Relaxed point defects in Sc2Ta3Ge4 (P21/c)

Each is one defect in a periodic cell, named by the atoms that it adds and removes. Nearby atoms may have rearranged, and its site needn't be the most stable one. Unless it was free, the lattice is the bulk crystal's, which may come from another functional.

One Sc vacancy (Ge24Sc11Ta18), relaxed in r2SCAN:
53
Lattice="-2.3158 -6.9862 6.4183 6.9861 -6.9862 0.0215 4.6703 6.9862 6.4398" pbc="T T T"
Ta 4.717 -5.727 1.568
Ta 1.141 -2.248 1.602
Ge 3.252 -3.699 2.258
Ge 6.027 -7.915 2.368
Ta 5.825 -10.481 3.234
Ta 5.813 -3.491 3.22
Sc 3.507 -8.171 3.579
Sc 3.452 -1.14 3.575
Ge 5.722 -6.053 4.067
Ge 8.393 -3.353 4.142
Ge 5.643 0.924 4.099
Ge 1.429 -3.268 4.165
Ta 3.55 -4.763 4.787
Ta 3.536 2.235 4.804
Ta 6.926 -8.263 4.915
Ta 6.965 -1.259 4.865
Ge 2.069 -6.789 5.482
Ge 4.839 -2.561 5.545
Ge 2.068 0.209 5.499
Ge 9.079 0.201 5.483
Ge 4.834 4.413 5.549
Ge 4.825 -9.582 5.585
Sc 0.031 -4.673 6.065
Sc 7.015 -4.684 6.067
Sc 6.998 2.307 6.083
Ta 4.672 -6.987 6.424
Ta 4.674 -0.005 6.44
Ta 4.669 6.972 6.443
Sc 2.323 -9.284 6.782
Sc 2.34 -2.315 6.81
Sc 9.314 -2.301 6.808
Ge 4.505 -4.416 7.301
Ge 4.487 2.565 7.312
Ge 4.601 -11.487 7.42
Ge 7.261 -7.189 7.426
Ge 7.258 -0.204 7.407
Ge 0.172 -7.075 7.504
Ta 2.402 -5.729 7.978
Ta 2.385 1.25 8.02
Ta 5.798 -9.213 8.062
Ta 5.8 -2.237 8.072
Ge 0.914 -3.732 8.688
Ge 7.913 -3.703 8.706
Ge 3.685 -7.915 8.769
Ge 3.697 -0.924 8.784
Sc 5.844 -5.79 9.296
Sc 5.842 1.199 9.3
Ta 3.52 -3.492 9.645
Sc 8.16 -8.186 10.007
Ge 3.335 0.929 10.541
Ge 6.096 -3.282 10.617
Ta 8.206 -4.742 11.248
Ta 4.638 -1.255 11.302

One Ta vacancy (Ge24Sc12Ta17), relaxed in r2SCAN:
53
Lattice="-2.3158 -6.9862 6.4183 6.9861 -6.9862 0.0215 4.6703 6.9862 6.4398" pbc="T T T"
Ta 4.728 -5.699 1.546
Ta 1.123 -2.248 1.648
Ge 6.006 -7.905 2.34
Ge 3.251 -3.693 2.264
Sc 1.17 1.164 2.864
Ta 5.81 -3.495 3.249
Sc 3.505 -8.188 3.582
Sc 3.528 -1.17 3.577
Ge 5.622 -6.046 4.072
Ge 5.642 0.885 4.069
Ge 1.417 -3.266 4.202
Ge 8.414 -3.264 4.182
Ta 6.949 -8.196 4.84
Ta 3.533 -4.729 4.795
Ta 3.548 2.261 4.759
Ta 6.961 -1.269 4.892
Ge 2.103 -6.772 5.48
Ge 2.087 0.232 5.478
Ge 9.081 0.217 5.456
Ge 4.895 -9.529 5.601
Ge 4.852 -2.565 5.57
Ge 4.865 4.418 5.568
Sc 0.032 -4.732 6.06
Sc 7.016 -4.69 6.075
Sc 6.99 2.293 6.075
Ta -2.307 -6.984 6.416
Ta 4.694 -6.966 6.412
Ta 4.675 0.003 6.439
Sc 2.369 -9.264 6.823
Sc 2.37 -2.287 6.792
Sc 9.339 -2.305 6.812
Ge 4.485 -4.417 7.307
Ge 4.467 2.556 7.307
Ge 4.573 -11.341 7.377
Ge 7.202 -7.318 7.371
Ge 0.287 -7.218 7.406
Ge 7.276 -0.2 7.414
Ta 2.377 -5.726 8.029
Ta 2.36 1.215 8.022
Ta 5.819 -2.243 8.078
Ge 3.917 -7.984 8.729
Ge 7.919 -3.724 8.702
Ge 0.926 -3.639 8.662
Ge 3.727 -0.929 8.783
Sc 5.86 -5.774 9.257
Sc 5.848 1.206 9.297
Ta 3.509 3.489 9.645
Ta 3.541 -3.499 9.661
Sc 8.207 -8.195 10.03
Ge 3.328 0.925 10.529
Ge 6.115 -3.286 10.63
Ta 8.239 -4.709 11.297
Ta 4.658 -1.249 11.3

One Ge vacancy (Ge23Sc12Ta18), relaxed in r2SCAN:
53
Lattice="-2.3158 -6.9862 6.4183 6.9861 -6.9862 0.0215 4.6703 6.9862 6.4398" pbc="T T T"
Ta 0.005 0.004 0.006
Ta 4.678 -5.746 1.572
Ta 1.127 -2.247 1.647
Ge 3.234 -3.707 2.255
Ge 6.025 -7.887 2.38
Sc 1.184 1.227 2.868
Ta 5.825 -10.47 3.242
Ta 5.789 -3.488 3.226
Sc 3.512 -8.188 3.601
Sc 3.49 -1.199 3.578
Ge 5.661 -6.023 4.106
Ge 5.658 0.895 4.097
Ge 1.417 -3.276 4.192
Ta 3.526 -4.741 4.8
Ta 6.995 -1.323 4.797
Ta 3.579 2.252 4.769
Ta 6.948 -8.232 4.881
Ge 2.07 0.27 5.434
Ge 2.083 -6.781 5.466
Ge 9.083 0.161 5.473
Ge 4.865 -9.56 5.614
Ge 4.86 -2.565 5.554
Ge 4.821 4.431 5.562
Sc 0.016 -4.695 6.074
Sc 7.007 -4.629 6.06
Sc 6.994 2.289 6.075
Ta 4.668 -6.981 6.436
Ta 4.673 -0.002 6.415
Sc 2.323 -9.299 6.779
Sc 2.336 -2.3 6.789
Sc 9.341 -2.279 6.889
Ge 4.481 -11.406 7.344
Ge 4.496 -4.414 7.313
Ge 4.491 2.567 7.314
Ge 0.261 -7.19 7.407
Ge 7.239 -7.204 7.4
Ge 7.245 -0.218 7.388
Ta 2.385 -5.727 7.988
Ta 2.383 1.251 8.002
Ta 5.815 -2.252 8.081
Ta 5.798 -9.256 8.201
Ge 3.665 -7.916 8.743
Ge 0.906 -3.7 8.743
Ge 7.917 -3.714 8.712
Ge 3.706 -0.926 8.762
Sc 5.852 -5.805 9.296
Sc 5.846 1.195 9.294
Ta 3.53 -3.49 9.653
Sc 8.195 -8.159 9.999
Ge 3.333 0.93 10.522
Ge 6.093 -3.29 10.622
Ta 8.205 -4.749 11.254
Ta 4.635 -1.253 11.299
